Relaxed structures from a DFT study of a vacancy of Ga in free-standing monolayer GaSe

They can include metastable forms and reference structures, such as a clean host or a free molecule. Learned potentials proposed many of the starting structures, and made any amorphous part.

A slab (Ga71Se72, charge +2, net moment 1 μB), relaxed in r2SCAN+rVV10:
143
Lattice="22.5035 0 0 -11.2517 19.4886 0 0 0 21" pbc="T T F"
Se 11.109 14.992 7.705
Se 13.149 11.811 7.928
Se -7.27 15.008 7.853
Se 7.418 15.096 7.931
Se -5.553 11.814 8.049
Se 9.317 11.817 7.967
Se 9.381 18.467 7.99
Se 15.009 2.185 8.148
Se 13.127 5.398 8.134
Se 7.447 8.586 8.119
Se 11.233 8.606 8.069
Se 15.03 8.606 8.091
Se 1.851 11.844 8.145
Se 5.569 11.837 8.068
Se -1.853 11.851 8.139
Se -3.719 15.148 8.099
Se -0.013 15.14 8.123
Se 3.691 15.123 8.055
Se 1.833 18.41 8.114
Se 5.554 18.42 8.084
Se 11.221 2.168 8.157
Se 9.336 5.383 8.157
Se 16.915 5.399 8.199
Se 3.696 8.548 8.223
Se -3.695 8.562 8.189
Se -1.918 18.417 8.169
Se -5.706 18.452 8.201
Se 7.427 2.159 8.253
Se 18.84 2.238 8.293
Se 5.546 5.33 8.274
Se 0.007 8.547 8.268
Ga 13.153 15.91 8.333
Se 3.59 2.047 8.426
Se 1.804 5.204 8.44
Se -1.786 5.261 8.367
Ga 9.3 16.303 8.927
Ga 11.236 12.856 9.04
Ga 15.023 12.839 9.117
Ga 7.465 12.953 9.147
Ga 7.522 19.439 9.12
Ga 9.346 9.687 9.216
Ga 13.127 9.678 9.198
Ga 5.584 16.207 9.151
Ga 11.235 0.007 9.313
Ga 14.951 0.011 9.275
Ga 9.358 3.244 9.348
Ga 13.111 3.248 9.309
Ga 7.47 6.455 9.342
Ga 11.236 6.468 9.283
Ga 15.001 6.473 9.308
Ga 5.594 9.695 9.292
Ga 16.904 9.67 9.272
Ga -3.728 12.96 9.254
Ga 0.001 12.971 9.298
Ga 3.73 12.964 9.251
Ga -1.858 16.237 9.301
Ga 1.861 16.237 9.267
Ga -5.558 16.259 9.256
Se 0.014 1.515 9.449
Ga 16.858 3.253 9.361
Ga 18.789 6.426 9.411
Ga -1.862 9.704 9.357
Ga 1.865 9.707 9.372
Ga -3.757 19.485 9.384
Ga 5.563 3.196 9.473
Ga 0.002 6.444 9.546
Ga 3.703 6.422 9.469
Se -9.474 17.856 9.587
Ga 20.613 3.194 9.699
Ga -7.338 19.47 9.682
Ga 1.899 3.158 9.811
Ga 9.389 16.305 11.355
Ga 11.284 13.008 11.465
Ga 14.968 13.015 11.542
Ga 18.715 0.076 11.597
Ga 9.389 9.779 11.648
Ga 13.12 9.754 11.633
Ga 7.522 13.031 11.574
Ga 5.623 16.241 11.587
Ga 11.263 0.014 11.746
Ga 14.965 0.03 11.705
Ga 0.001 0.514 11.748
Ga 13.11 3.266 11.743
Ga 11.248 6.511 11.717
Ga 14.981 6.517 11.74
Ga 5.647 9.789 11.723
Ga 16.849 9.78 11.702
Ga -3.752 13.011 11.683
Ga 0.005 13.01 11.731
Ga 3.764 13.015 11.683
Ga -5.573 16.307 11.692
Ga -1.856 16.253 11.733
Ga 1.886 16.254 11.7
Ga 7.521 0.011 11.827
Ga 9.392 3.269 11.779
Ga 16.825 3.288 11.795
Ga 7.522 6.537 11.773
Ga -3.777 6.552 11.846
Ga -1.885 9.778 11.788
Ga 1.884 9.782 11.802
Ga -9.362 16.649 11.763
Ga 5.645 3.298 11.916
Ga 3.763 6.554 11.901
Ga -0.005 6.555 11.98
Ga 3.887 0.162 12.093
Ga -1.938 3.423 12.106
Ga 1.955 3.393 12.221
Se 11.294 15.282 12.486
Se 9.478 18.509 12.499
Se -7.58 15.267 12.628
Se 9.435 12.011 12.718
Se 13.104 11.979 12.717
Se 7.597 15.25 12.658
Se 5.653 18.403 12.743
Se 11.256 8.713 12.824
Se -5.696 11.998 12.795
Se 5.687 11.989 12.822
Se 3.797 15.187 12.826
Se 11.261 2.171 12.922
Se 14.967 2.165 12.917
Se 9.396 5.447 12.921
Se 13.112 5.437 12.898
Se 7.543 8.736 12.876
Se 14.968 8.713 12.856
Se -3.806 8.751 12.936
Se -1.898 11.964 12.896
Se 1.901 11.972 12.901
Se -3.764 15.166 12.859
Se 0.019 15.175 12.884
Se -1.842 18.4 12.923
Se 1.889 18.403 12.89
Se 18.665 2.126 12.954
Se 7.547 2.176 12.983
Se 16.833 5.448 12.957
Se 5.68 5.488 13.015
Se -0.007 8.768 13.016
Se 3.795 8.759 12.966
Se -9.47 18.727 12.99
Se -5.545 18.355 13.062
Se -1.945 5.586 13.18
Se 1.91 5.595 13.222
Se 3.873 2.271 13.295
Se -0.044 2.364 13.29

A slab (Ga71Se72, net moment 1 μB), relaxed in r2SCAN+rVV10:
143
Lattice="22.5035 0 0 -11.2517 19.4886 0 0 0 21" pbc="T T F"
Se -7.428 15.071 7.907
Se -5.519 18.386 7.918
Se 3.741 2.25 8.034
Se 11.171 15.118 8.027
Se -9.295 18.354 7.955
Se 7.52 2.182 8.098
Se 11.283 2.168 8.145
Se 5.626 5.435 8.14
Se 9.384 5.418 8.139
Se 11.25 8.65 8.138
Se 15.015 8.631 8.143
Se 7.498 8.661 8.147
Se -5.598 11.857 8.096
Se -1.848 11.879 8.128
Se 9.356 11.895 8.137
Se 13.122 11.882 8.094
Se -3.698 15.127 8.05
Se 0.039 15.15 8.129
Se -1.818 18.408 8.097
Se 15.048 2.158 8.219
Se 1.859 5.396 8.198
Se 13.146 5.401 8.168
Se 16.906 5.377 8.218
Se -3.726 8.61 8.173
Se 0.005 8.627 8.192
Se 3.747 8.658 8.163
Se 1.889 11.902 8.16
Se 5.626 11.912 8.162
Se 3.782 15.17 8.191
Se 7.507 15.179 8.197
Se 1.932 18.41 8.176
Se 18.808 2.134 8.294
Se -1.84 5.324 8.271
Se 5.721 18.42 8.269
Se 0.052 2.004 8.541
Se 9.539 18.438 8.537
Ga 3.871 0.011 9.021
Ga 13.179 16.119 9.016
Ga -5.612 16.229 9.117
Ga -7.482 12.978 9.201
Ga -3.736 12.976 9.246
Ga 11.25 12.988 9.249
Ga -1.854 16.235 9.248
Ga -3.729 19.478 9.206
Ga 11.282 0.001 9.3
Ga 5.626 3.248 9.254
Ga 9.39 3.248 9.284
Ga 13.145 3.242 9.337
Ga 3.749 6.494 9.324
Ga 7.505 6.497 9.304
Ga 11.259 6.49 9.308
Ga 15.016 6.482 9.336
Ga -1.869 9.731 9.325
Ga 1.878 9.739 9.33
Ga 5.627 9.742 9.315
Ga 9.376 9.737 9.303
Ga 13.134 9.73 9.282
Ga 16.891 9.715 9.298
Ga 0.008 12.987 9.3
Ga 3.756 12.991 9.329
Ga 7.502 12.992 9.322
Ga 1.89 16.24 9.326
Ga 16.91 3.229 9.413
Ga 1.956 3.269 9.418
Ga -3.727 6.464 9.376
Ga 0.009 6.479 9.391
Ga 5.644 16.241 9.389
Ga 9.4 16.159 9.412
Ga 3.791 19.484 9.377
Ga 18.784 0.024 9.541
Ga 20.623 3.21 9.546
Ga -10.888 19.274 9.547
Ga 3.702 0.056 11.429
Ga 13.059 16.243 11.421
Ga -7.534 13.058 11.638
Ga -5.667 16.262 11.553
Ga -3.824 19.484 11.641
Ga 11.217 0.002 11.73
Ga 5.586 3.228 11.69
Ga 9.363 3.243 11.715
Ga 7.494 6.49 11.735
Ga 11.247 6.498 11.74
Ga 5.625 9.744 11.747
Ga 9.377 9.75 11.733
Ga 13.125 9.755 11.712
Ga 16.857 9.773 11.728
Ga -3.77 13.011 11.676
Ga -0.016 13.001 11.732
Ga 11.249 13.03 11.685
Ga -1.902 16.247 11.677
Ga 1.817 3.24 11.845
Ga 13.117 3.247 11.768
Ga 16.886 3.243 11.849
Ga -3.758 6.517 11.807
Ga -0.005 6.503 11.826
Ga 3.736 6.495 11.757
Ga 14.998 6.504 11.767
Ga -1.889 9.762 11.756
Ga 1.871 9.752 11.761
Ga 3.742 12.992 11.76
Ga 7.496 13.002 11.754
Ga 1.853 16.242 11.756
Ga 5.618 16.241 11.824
Ga 9.36 16.284 11.841
Se -9.901 18.691 11.803
Ga 3.732 19.484 11.808
Ga 18.751 0 11.966
Ga -1.871 3.253 11.972
Se -7.578 15.283 12.721
Se -5.777 18.408 12.719
Se 3.74 2.07 12.836
Se 7.469 2.141 12.83
Se 13.132 11.947 12.826
Se -5.67 11.977 12.83
Se -3.822 15.198 12.786
Se 11.331 15.206 12.832
Se -1.956 18.409 12.834
Se 11.221 2.161 12.898
Se 5.616 5.384 12.879
Se 9.366 5.403 12.889
Se 13.113 5.421 12.916
Se -3.778 8.713 12.92
Se -0.009 8.698 12.933
Se 3.752 8.667 12.914
Se 7.503 8.659 12.898
Se 11.255 8.674 12.888
Se 14.99 8.689 12.897
Se -1.91 11.945 12.882
Se 1.855 11.922 12.91
Se 5.622 11.906 12.913
Se 9.397 11.929 12.877
Se 3.717 15.148 12.934
Se -0.048 15.17 12.882
Se 1.819 18.403 12.92
Se -0.009 2.156 12.972
Se 14.97 2.167 12.959
Se 1.889 5.438 12.973
Se 16.859 5.44 12.958
Se -1.895 5.487 13.016
Se 7.488 15.132 12.969
Se 5.559 18.385 13.016
Se 9.371 18.407 12.984
Se 18.714 2.188 13.093

A slab (Ga71Se72, net moment 1 μB), relaxed in r2SCAN+rVV10:
143
Lattice="22.5035 0 0 -11.2517 19.4886 0 0 0 21" pbc="T T F"
Se 18.774 2.232 8.006
Se 3.69 15.126 8.043
Se 7.434 15.081 8.029
Se 5.525 18.401 7.966
Se 9.357 18.422 8
Se 11.231 2.169 8.114
Se 14.99 2.181 8.077
Se -1.841 5.389 8.131
Se 9.365 5.408 8.13
Se 13.126 5.42 8.11
Se 16.888 5.428 8.121
Se 3.73 8.622 8.147
Se 7.492 8.642 8.119
Se -3.745 8.652 8.141
Se 11.257 8.657 8.115
Se 15.007 8.664 8.118
Se -5.633 11.92 8.144
Se -1.89 11.903 8.131
Se 1.849 11.885 8.113
Se 5.593 11.863 8.078
Se 9.379 11.885 8.076
Se 13.148 11.91 8.119
Se -0.037 15.149 8.112
Se 11.316 15.144 8.091
Se -7.5 15.198 8.127
Se -1.923 18.41 8.143
Se 1.818 18.405 8.079
Se 3.718 2.152 8.175
Se 7.471 2.159 8.174
Se 1.847 5.365 8.165
Se 5.604 5.393 8.176
Se -0.006 8.633 8.165
Se -3.78 15.169 8.164
Se -5.687 18.408 8.16
Se -0.011 1.858 8.772
Se -9.654 18.55 8.78
Ga 9.341 16.283 8.965
Ga 7.478 19.478 9.003
Ga 5.571 16.249 9.134
Ga 14.967 0 9.203
Ga 16.899 3.233 9.227
Ga 7.479 12.94 9.214
Ga 3.733 12.977 9.24
Ga 11.248 12.978 9.239
Ga 1.847 16.239 9.238
Ga 11.222 0.004 9.273
Ga 5.587 3.227 9.341
Ga 9.367 3.245 9.296
Ga 13.121 3.25 9.257
Ga 20.585 3.253 9.343
Ga -3.722 6.474 9.29
Ga -0.002 6.468 9.337
Ga 3.718 6.461 9.327
Ga 7.494 6.486 9.298
Ga 11.25 6.491 9.277
Ga 15.006 6.497 9.274
Ga -5.626 9.742 9.289
Ga -1.879 9.741 9.302
Ga 1.868 9.731 9.299
Ga 5.612 9.718 9.277
Ga 9.374 9.73 9.262
Ga 13.134 9.742 9.277
Ga -7.504 13.029 9.293
Ga -3.755 12.993 9.302
Ga -0.014 12.987 9.28
Ga -1.891 16.244 9.297
Ga -5.648 16.258 9.337
Ga -3.799 19.479 9.323
Ga 3.767 0.032 9.413
Ga 1.899 3.251 9.415
Ga -9.356 16.218 9.358
Ga 0.296 0.177 10.88
Ga 18.737 0.074 11.439
Ga 9.427 16.25 11.457
Ga 15.019 0.008 11.635
Ga 7.512 12.98 11.641
Ga 5.608 16.266 11.566
Ga 11.269 0.005 11.703
Ga 9.39 3.25 11.725
Ga 13.136 3.248 11.688
Ga 16.905 3.233 11.665
Ga -3.72 6.483 11.728
Ga 7.51 6.503 11.728
Ga 11.258 6.496 11.709
Ga 15.01 6.494 11.705
Ga -5.624 9.742 11.719
Ga -1.873 9.749 11.732
Ga 9.381 9.744 11.694
Ga 13.134 9.746 11.708
Ga 1.882 9.753 11.729
Ga 5.636 9.756 11.708
Ga -7.494 13.025 11.732
Ga -3.743 12.993 11.732
Ga 0.004 12.996 11.712
Ga 3.757 13.001 11.671
Ga 11.255 12.987 11.672
Ga -1.863 16.245 11.727
Ga 1.882 16.247 11.67
Ga 3.862 0.052 11.827
Ga 5.624 3.247 11.779
Ga -1.89 3.28 11.752
Ga 1.971 3.318 11.829
Ga 0.008 6.484 11.778
Ga 3.744 6.503 11.764
Ga -9.315 16.235 11.766
Ga -5.625 16.257 11.778
Ga -3.746 19.48 11.761
Se 9.623 18.571 12.146
Se 0.044 2.056 12.645
Se 7.546 15.232 12.651
Se 5.709 18.419 12.711
Se -9.441 18.511 12.654
Se 18.746 2.101 12.832
Se 15.021 2.155 12.819
Se 16.887 5.391 12.846
Se 5.643 11.945 12.84
Se 9.374 11.924 12.834
Se 3.788 15.182 12.801
Se 11.199 15.189 12.765
Se 1.917 18.408 12.83
Se 7.53 2.17 12.902
Se 11.276 2.166 12.869
Se 5.643 5.436 12.904
Se 9.39 5.42 12.882
Se 13.137 5.408 12.861
Se -3.751 8.658 12.88
Se 0.005 8.677 12.894
Se 3.768 8.691 12.888
Se 7.512 8.68 12.872
Se 11.254 8.669 12.862
Se 15.003 8.659 12.873
Se -5.627 11.909 12.879
Se -1.864 11.916 12.89
Se 1.895 11.932 12.864
Se 13.12 11.924 12.858
Se -3.732 15.156 12.895
Se 0.028 15.165 12.863
Se -1.84 18.409 12.885
Se 3.801 2.196 13.034
Se -1.871 5.419 12.955
Se 1.886 5.467 12.994
Se -7.48 15.155 12.968
Se -5.572 18.391 12.994

A slab (Ga71Se72, net moment 1 μB), relaxed in r2SCAN+rVV10:
143
Lattice="22.5035 0 0 -11.2517 19.4886 0 0 0 21" pbc="T T F"
Se 18.701 2.197 7.967
Se 1.869 5.419 8.046
Se -1.888 5.466 8.008
Se 7.479 15.155 8.031
Se 5.57 18.392 8.005
Se 11.226 2.167 8.133
Se 14.972 2.17 8.098
Se 9.364 5.409 8.142
Se 13.112 5.421 8.12
Se 16.858 5.437 8.096
Se -3.77 8.692 8.114
Se -0.007 8.677 8.108
Se 3.749 8.658 8.123
Se 7.499 8.659 8.129
Se 11.247 8.67 8.141
Se 14.99 8.681 8.131
Se -1.897 11.932 8.14
Se 1.862 11.916 8.113
Se 5.626 11.91 8.123
Se 9.383 11.925 8.144
Se -0.03 15.165 8.139
Se 3.73 15.156 8.107
Se 1.837 18.409 8.115
Se 3.755 2.101 8.174
Se 7.481 2.156 8.183
Se 5.614 5.392 8.156
Se -5.644 11.945 8.163
Se 13.127 11.925 8.169
Se -3.789 15.181 8.202
Se 11.303 15.189 8.229
Se -1.919 18.408 8.172
Se -5.711 18.42 8.297
Se 9.441 18.511 8.347
Se -0.046 2.053 8.361
Se -7.548 15.231 8.353
Se -9.627 18.572 8.857
Ga 18.641 0.05 9.172
Ga 16.878 3.247 9.221
Ga 20.532 3.317 9.174
Ga -3.746 6.503 9.237
Ga -0.009 6.484 9.225
Ga 9.315 16.235 9.234
Ga 5.625 16.257 9.222
Ga 3.745 19.481 9.238
Ga 11.233 0.006 9.298
Ga 5.598 3.234 9.338
Ga 9.366 3.249 9.314
Ga 1.886 3.282 9.252
Ga 13.112 3.25 9.275
Ga 3.718 6.482 9.274
Ga 7.491 6.494 9.298
Ga 11.243 6.497 9.293
Ga 14.992 6.504 9.274
Ga 1.871 9.749 9.27
Ga 5.622 9.743 9.283
Ga 9.368 9.748 9.295
Ga 13.121 9.745 9.309
Ga -1.884 9.752 9.274
Ga 16.866 9.756 9.294
Ga -3.759 13.001 9.332
Ga -0.006 12.997 9.291
Ga 3.741 12.993 9.269
Ga 7.493 13.027 9.269
Ga 11.246 12.991 9.33
Ga -1.884 16.247 9.334
Ga 1.862 16.246 9.275
Ga 7.485 0.01 9.368
Ga 14.989 12.978 9.362
Ga -5.609 16.264 9.437
Ga 13.071 16.25 9.543
Ga 3.76 0.073 9.563
Ga 22.203 0.176 10.132
Ga 18.732 0.033 11.586
Ga 20.601 3.251 11.589
Ga 9.356 16.221 11.64
Ga 11.28 0.005 11.729
Ga 13.135 3.246 11.705
Ga 16.913 3.228 11.659
Ga 1.914 3.255 11.659
Ga 9.38 3.251 11.745
Ga -3.72 6.462 11.674
Ga 0 6.468 11.665
Ga 3.719 6.474 11.712
Ga 7.495 6.498 11.728
Ga 11.251 6.493 11.725
Ga 15.008 6.487 11.703
Ga -1.869 9.731 11.703
Ga 1.877 9.742 11.7
Ga 5.624 9.743 11.714
Ga 9.368 9.744 11.726
Ga 13.127 9.732 11.741
Ga 16.889 9.718 11.726
Ga 0.012 12.987 11.723
Ga 3.753 12.994 11.699
Ga 7.503 13.031 11.708
Ga 1.889 16.245 11.704
Ga 5.647 16.259 11.663
Ga 3.796 19.48 11.677
Ga 7.537 0.002 11.799
Ga 5.604 3.235 11.775
Ga 15.023 12.939 11.79
Ga -3.735 12.977 11.764
Ga 11.253 12.983 11.762
Ga -1.849 16.239 11.766
Ga -5.572 16.246 11.869
Ga -9.344 16.282 12.034
Ga -7.481 19.477 12.003
Se 0.008 1.862 12.237
Se 9.647 18.553 12.227
Se 15.03 2.16 12.827
Se 18.782 2.152 12.826
Se -1.85 5.366 12.837
Se 16.897 5.394 12.826
Se 0.004 8.634 12.837
Se 3.778 15.169 12.837
Se 5.683 18.408 12.84
Se 7.511 2.182 12.927
Se 11.27 2.169 12.888
Se 1.839 5.39 12.874
Se 5.613 5.429 12.882
Se 9.375 5.421 12.892
Se 13.136 5.408 12.872
Se -3.732 8.622 12.855
Se 15.009 8.643 12.883
Se 3.743 8.653 12.86
Se 7.494 8.665 12.885
Se 11.244 8.658 12.888
Se -5.595 11.863 12.926
Se -1.851 11.885 12.889
Se 1.888 11.903 12.871
Se 5.631 11.921 12.857
Se 9.354 11.912 12.883
Se 13.121 11.887 12.926
Se 0.036 15.15 12.891
Se 11.185 15.147 12.914
Se 7.5 15.2 12.875
Se -1.819 18.405 12.924
Se 1.921 18.41 12.858
Se 3.728 2.233 12.995
Se -7.438 15.082 12.971
Se -3.691 15.126 12.961
Se -9.36 18.421 12.998
Se -5.526 18.401 13.033

A slab (Ga71Se72, net moment 1 μB), relaxed in r2SCAN+rVV10:
143
Lattice="22.5035 0 0 -11.2517 19.4886 0 0 0 21" pbc="T T F"
Se 3.766 2.173 8.106
Se 7.505 2.165 8.121
Se 11.251 2.166 8.115
Se 14.996 2.167 8.118
Se 18.736 2.177 8.106
Se -1.88 5.421 8.12
Se 1.878 5.42 8.121
Se 5.629 5.417 8.12
Se 9.377 5.414 8.117
Se 13.125 5.415 8.116
Se 16.873 5.419 8.118
Se -3.752 8.666 8.114
Se 0.001 8.66 8.121
Se 3.752 8.665 8.115
Se 7.501 8.661 8.116
Se 11.251 8.66 8.117
Se 15.001 8.662 8.115
Se -5.623 11.907 8.115
Se -1.874 11.91 8.115
Se 1.876 11.911 8.115
Se 5.625 11.908 8.115
Se 9.375 11.905 8.12
Se 13.129 11.905 8.121
Se 11.254 15.139 8.107
Se -7.496 15.15 8.121
Se -3.752 15.159 8.123
Se 0.001 15.157 8.115
Se 3.754 15.16 8.12
Se 7.5 15.153 8.123
Se -5.617 18.404 8.121
Se -1.871 18.405 8.115
Se 1.873 18.406 8.115
Se 5.62 18.407 8.121
Se -0.002 2.279 8.162
Se -9.276 18.346 8.168
Se 9.282 18.352 8.162
Ga 0.005 0.001 8.666
Ga 7.514 -0.001 9.283
Ga 11.252 0.002 9.278
Ga 14.99 0.002 9.282
Ga 3.841 0.059 9.348
Ga 18.668 0.061 9.342
Ga 1.97 3.293 9.343
Ga 5.641 3.257 9.287
Ga 9.38 3.25 9.28
Ga 13.121 3.251 9.279
Ga 16.859 3.259 9.285
Ga 20.532 3.296 9.345
Ga -3.759 6.508 9.281
Ga -0.001 6.499 9.291
Ga 3.758 6.506 9.283
Ga 7.505 6.499 9.28
Ga 11.251 6.496 9.278
Ga 14.997 6.5 9.278
Ga -5.627 9.744 9.277
Ga -1.876 9.746 9.277
Ga 1.877 9.746 9.277
Ga 5.627 9.744 9.278
Ga 9.376 9.739 9.28
Ga 13.127 9.739 9.279
Ga -7.494 12.981 9.284
Ga -3.749 12.99 9.278
Ga 0.001 12.993 9.276
Ga 3.751 12.991 9.277
Ga 7.497 12.981 9.283
Ga 11.252 12.973 9.287
Ga 9.389 16.138 9.344
Ga -5.624 16.239 9.293
Ga -1.872 16.241 9.278
Ga 1.874 16.241 9.277
Ga 5.625 16.24 9.29
Ga 13.122 16.131 9.351
Ga 11.252 0.001 11.71
Ga 15.008 -0.002 11.714
Ga 5.606 3.237 11.72
Ga 9.374 3.247 11.711
Ga 13.125 3.248 11.71
Ga 16.89 3.242 11.719
Ga -3.747 6.497 11.713
Ga -0.001 6.493 11.724
Ga 3.743 6.493 11.715
Ga 7.499 6.495 11.711
Ga 11.25 6.496 11.71
Ga 15.001 6.497 11.709
Ga -5.627 9.744 11.709
Ga -1.876 9.746 11.708
Ga 1.877 9.746 11.709
Ga 5.627 9.744 11.71
Ga 9.376 9.745 11.711
Ga 13.126 9.745 11.71
Ga -7.497 12.997 11.716
Ga -3.749 12.99 11.709
Ga 0.001 12.993 11.708
Ga 3.752 12.992 11.708
Ga 7.502 13 11.715
Ga 11.252 13.011 11.721
Ga -5.628 16.242 11.727
Ga -1.872 16.241 11.709
Ga 1.875 16.242 11.708
Ga 5.63 16.244 11.724
Ga -3.755 19.483 11.716
Ga -1.838 3.229 11.772
Ga 1.828 3.216 11.768
Ga -9.372 16.286 11.777
Ga 9.386 16.293 11.769
Ga -7.548 19.462 11.773
Ga 7.544 19.472 11.768
Se -0.011 2.042 12.711
Se -9.481 18.46 12.716
Se 9.488 18.477 12.711
Se 3.747 2.165 12.892
Se 7.499 2.164 12.865
Se 11.25 2.166 12.869
Se 15 2.166 12.866
Se 18.747 2.17 12.891
Se -1.879 5.43 12.882
Se 1.874 5.421 12.879
Se 5.623 5.412 12.867
Se 9.375 5.413 12.87
Se 13.126 5.414 12.869
Se 16.876 5.416 12.865
Se -3.751 8.666 12.868
Se 0.001 8.668 12.867
Se 3.751 8.664 12.869
Se 7.5 8.661 12.87
Se 11.251 8.661 12.87
Se 15.002 8.662 12.869
Se -5.622 11.906 12.869
Se -1.873 11.91 12.867
Se 1.876 11.911 12.868
Se 5.625 11.91 12.869
Se 9.376 11.909 12.867
Se 13.128 11.91 12.866
Se -7.487 15.146 12.885
Se -3.743 15.154 12.867
Se 0.002 15.157 12.868
Se 3.747 15.156 12.867
Se 7.496 15.157 12.879
Se 11.252 15.155 12.894
Se -5.614 18.401 12.882
Se -1.871 18.405 12.869
Se 1.874 18.406 12.868
Se 5.618 18.403 12.88

A slab (Ga71Se72, charge +1), relaxed in r2SCAN+rVV10:
143
Lattice="22.5035 0 0 -11.2517 19.4886 0 0 0 21" pbc="T T F"
Se -9.308 18.366 7.91
Se -7.437 15.077 8.006
Se -5.523 18.393 8.009
Se 7.535 2.19 8.116
Se 3.75 2.264 8.137
Se 5.631 5.444 8.15
Se -5.606 11.865 8.132
Se 9.354 11.89 8.148
Se 13.124 11.87 8.115
Se -3.701 15.131 8.074
Se 11.168 15.109 8.135
Se -1.825 18.412 8.132
Se 11.29 2.167 8.18
Se 15.05 2.156 8.237
Se 1.862 5.424 8.211
Se 9.393 5.418 8.168
Se 13.154 5.398 8.203
Se 16.911 5.378 8.24
Se -3.731 8.618 8.209
Se -0.001 8.639 8.211
Se 11.256 8.646 8.169
Se 15.021 8.629 8.18
Se 3.745 8.665 8.186
Se 7.501 8.662 8.177
Se -1.862 11.889 8.171
Se 1.88 11.908 8.199
Se 5.619 11.914 8.182
Se 0.026 15.159 8.17
Se 3.769 15.171 8.207
Se 7.485 15.165 8.216
Se 1.923 18.411 8.206
Se 18.8 2.14 8.304
Se -1.84 5.345 8.28
Se 5.702 18.412 8.284
Se 0.052 2.059 8.515
Se 9.494 18.416 8.509
Ga 3.827 -0.001 9.019
Ga -9.335 16.175 9.019
Ga -5.585 16.217 9.176
Ga 7.547 0.019 9.253
Ga 11.282 0.003 9.337
Ga 5.678 3.281 9.289
Ga 9.406 3.253 9.317
Ga 3.76 6.505 9.347
Ga 7.514 6.497 9.327
Ga 11.269 6.487 9.339
Ga -5.613 9.719 9.337
Ga 5.626 9.746 9.335
Ga 9.382 9.734 9.327
Ga 13.139 9.718 9.317
Ga 11.25 12.932 9.288
Ga 15.009 12.947 9.253
Ga -3.746 12.985 9.288
Ga -0.002 12.996 9.334
Ga 7.497 12.977 9.345
Ga -1.865 16.243 9.289
Ga 13.156 3.238 9.368
Ga 16.904 3.233 9.435
Ga 1.935 3.317 9.448
Ga -3.728 6.467 9.403
Ga 0.006 6.497 9.414
Ga 15.026 6.477 9.368
Ga -1.872 9.735 9.357
Ga 1.872 9.74 9.355
Ga 3.753 12.999 9.354
Ga 1.886 16.244 9.357
Ga 5.623 16.236 9.413
Ga 9.349 16.158 9.443
Ga -10.953 19.316 9.444
Ga 3.783 19.486 9.402
Ga 18.758 0.03 9.541
Ga 20.606 3.232 9.543
Ga 3.657 0.104 11.456
Ga 12.994 16.273 11.455
Ga -5.662 16.262 11.604
Ga 7.45 0.027 11.686
Ga 9.386 3.249 11.75
Ga 5.65 3.272 11.722
Ga 13.132 9.739 11.749
Ga -3.784 13.024 11.72
Ga 11.243 12.962 11.72
Ga 14.954 13.027 11.686
Ga -1.917 16.256 11.72
Se -10.016 18.778 11.711
Ga 11.222 0.004 11.77
Ga 13.138 3.24 11.801
Ga -3.745 6.503 11.835
Ga -0.001 6.521 11.847
Ga 3.756 6.518 11.778
Ga 7.507 6.492 11.76
Ga 11.26 6.492 11.772
Ga 15.016 6.492 11.8
Ga 5.623 9.747 11.768
Ga 9.383 9.744 11.76
Ga -1.892 9.765 11.789
Ga 1.866 9.753 11.788
Ga 16.859 9.77 11.769
Ga -0.026 13.01 11.766
Ga 3.74 12.999 11.787
Ga 7.484 12.974 11.776
Ga 1.85 16.247 11.788
Ga 5.6 16.23 11.847
Ga 3.744 19.483 11.834
Ga 16.905 3.232 11.869
Ga 1.831 3.325 11.887
Ga 9.29 16.241 11.885
Ga -1.833 3.229 11.971
Ga 7.54 19.465 11.971
Se -7.619 15.3 12.708
Se -5.806 18.439 12.705
Se 3.759 2.118 12.808
Se -3.834 15.208 12.849
Se 11.299 15.176 12.806
Se 7.49 2.159 12.885
Se 11.237 2.163 12.933
Se 5.629 5.408 12.921
Se 9.376 5.407 12.919
Se 13.127 5.414 12.945
Se -3.772 8.701 12.95
Se 3.755 8.677 12.935
Se 7.505 8.661 12.913
Se 11.258 8.667 12.918
Se 14.997 8.677 12.932
Se 1.851 11.926 12.927
Se 5.614 11.899 12.937
Se 9.384 11.912 12.921
Se 13.127 11.925 12.884
Se -5.676 11.98 12.88
Se -1.921 11.951 12.911
Se -0.057 15.179 12.912
Se -1.959 18.416 12.882
Se 9.414 18.361 12.947
Se 0.059 2.158 12.953
Se 14.994 2.16 12.992
Se 16.879 5.424 12.99
Se -1.871 5.46 13.03
Se 1.908 5.492 13.007
Se -0.014 8.703 12.967
Se 3.707 15.15 12.97
Se 7.45 15.092 13
Se 1.831 18.405 12.952
Se 5.587 18.381 13.025
Se 18.752 2.168 13.09
